Cubic KRbVF6 from first principles

This crystal was derived from KNaVF6 (F-43m; itself a randomly generated crystal) by replacing Na by Rb.

We optimised the atoms and lattice with plane-wave PBEsol in VASP, keeping the symmetry. For comparison we relaxed it with PBE+U (GPAW; U = 3.25 eV on V 3d) and the machine-learned potential PET-OMat-S.

Computing times, on virtual CPUs of a shared server
Method | k-points | One run
PBEsol (VASP) | 7×7×7 | not given
PBE+U (GPAW) | 7×7×7 | 1.7 min on 4 CPUs
SCAN (GPAW) | 7×7×7 | 3.6 min on 8 CPUs
PET-OMat-S | n/a | under 1 s on 1 CPU
One run is the wall time to compute the 9-atom cell from scratch, at fixed geometry with those k-points, plus any analysis of its bands, orbitals and charges, which differs between methods.

A machine-learned potential finds that this structure, once disturbed, distorts and gains at least 20 meV per atom. The density of states is a broadened average over interpolated bands, and can be 20% or more from the value at the Fermi level itself. PBEsol often misses the gap of magnetic compounds like this one. Bulk KRbVF6 was computed with parallel spins. At its relaxed geometry under PBEsol, one antiparallel start ends within 15 meV per magnetic atom, so the true order is left open.

The crystal is cubic (F-43m). Its primitive cell in fractional coordinates:
a, b, c = 6.364, 6.364, 6.364 Å; α, β, γ = 60°, 60°, 60°
F 0.0446 0.0446 0.4554
F 0.4554 0.0446 0.4554
F 0.4554 0.0446 0.0446
F 0.0446 0.4554 0.0446
F 0.4554 0.4554 0.0446
F 0.0446 0.4554 0.4554
Rb 0.75 0.75 0.75
K 0.5 0.5 0.5
V 0.25 0.25 0.25

At 0 K, PET-OMat-S finds it unstable, with imaginary vibration at the zone centre (down to 69i cm⁻¹).

Property | PBEsol | PBE+U | PET-OMat-S
Formation energy (eV/atom) | −2.886 | n/a | n/a
Spin moment per atom (μB) | 0.11 | 0.11 | n/a
Volume per atom (Å³) | 20.25 | 21.54 | 21.53
Density of states at E_F (states/eV per atom) | 0.84 | 0.84 | n/a

It has no band gap in PBEsol, and the states at the Fermi level are mainly V d.